Relaxed structures: Fm-3m HfO2(110) on R-3c RhF3(10-14)

2 cells of HfO2(110) on 1 of RhF3(10-14), with [001] along [1-210]; the film is strained by +0.8% and −4.0% in the plane and +0.8% along its normal. The learned potential PET-MAD placed the film on the substrate, for up to three pairs of terminations. DFT then relaxed up to 6 Å on each side of the interface, with the rest of the substrate held and the rest of the film rigid, and the same atoms of each slab alone.

The strained slab of Fm-3m HfO2(110) alone (22 Hf and 44 O atoms), relaxed in r2SCAN+rVV10:
66
Lattice="4.8371 0 0 0 7.1814 0 0 0 32" pbc="T T F"
O 0.903 0.567 6.991
O 3.263 0.567 6.991
O 0.903 4.158 6.991
O 3.263 4.158 6.991
Hf 2.082 2.363 7.223
Hf 2.082 5.954 7.223
Hf 4.5 0.567 8.664
Hf 4.5 4.158 8.664
O 0.864 2.363 8.822
O 3.297 2.363 8.822
O 0.864 5.953 8.822
O 3.297 5.953 8.822
O 0.875 0.568 10.613
O 3.298 0.568 10.612
O 0.875 4.159 10.613
O 3.298 4.159 10.612
Hf 2.083 2.363 10.667
Hf 2.083 5.954 10.667
Hf 4.502 0.568 12.409
O 0.874 2.363 12.409
O 3.292 2.363 12.409
Hf 4.502 4.159 12.409
O 0.874 5.954 12.409
O 3.292 5.954 12.409
O 0.874 0.568 14.204
O 3.292 0.568 14.204
Hf 2.083 2.363 14.204
O 0.874 4.159 14.204
O 3.292 4.159 14.204
Hf 2.083 5.954 14.204
Hf 4.502 0.568 16
O 0.874 2.363 16
O 3.292 2.363 16
Hf 4.502 4.159 16
O 0.874 5.954 16
O 3.292 5.954 16
O 0.874 0.568 17.795
O 3.292 0.568 17.795
Hf 2.083 2.363 17.795
O 0.874 4.159 17.795
O 3.292 4.159 17.795
Hf 2.083 5.954 17.795
Hf 4.502 0.568 19.59
O 0.874 2.363 19.59
O 3.292 2.363 19.59
Hf 4.502 4.159 19.59
O 0.874 5.954 19.59
O 3.292 5.954 19.59
Hf 2.084 2.367 21.325
Hf 2.084 5.957 21.325
O 0.886 0.568 21.387
O 3.307 0.567 21.391
O 0.886 4.158 21.387
O 3.307 4.158 21.391
O 0.854 2.363 23.177
O 3.287 2.362 23.174
O 0.854 5.954 23.177
O 3.287 5.953 23.174
Hf 4.495 0.567 23.322
Hf 4.495 4.157 23.322
Hf 2.077 2.363 24.775
Hf 2.077 5.954 24.775
O 0.904 0.567 25.014
O 3.265 0.565 25.008
O 0.904 4.158 25.014
O 3.265 4.156 25.008
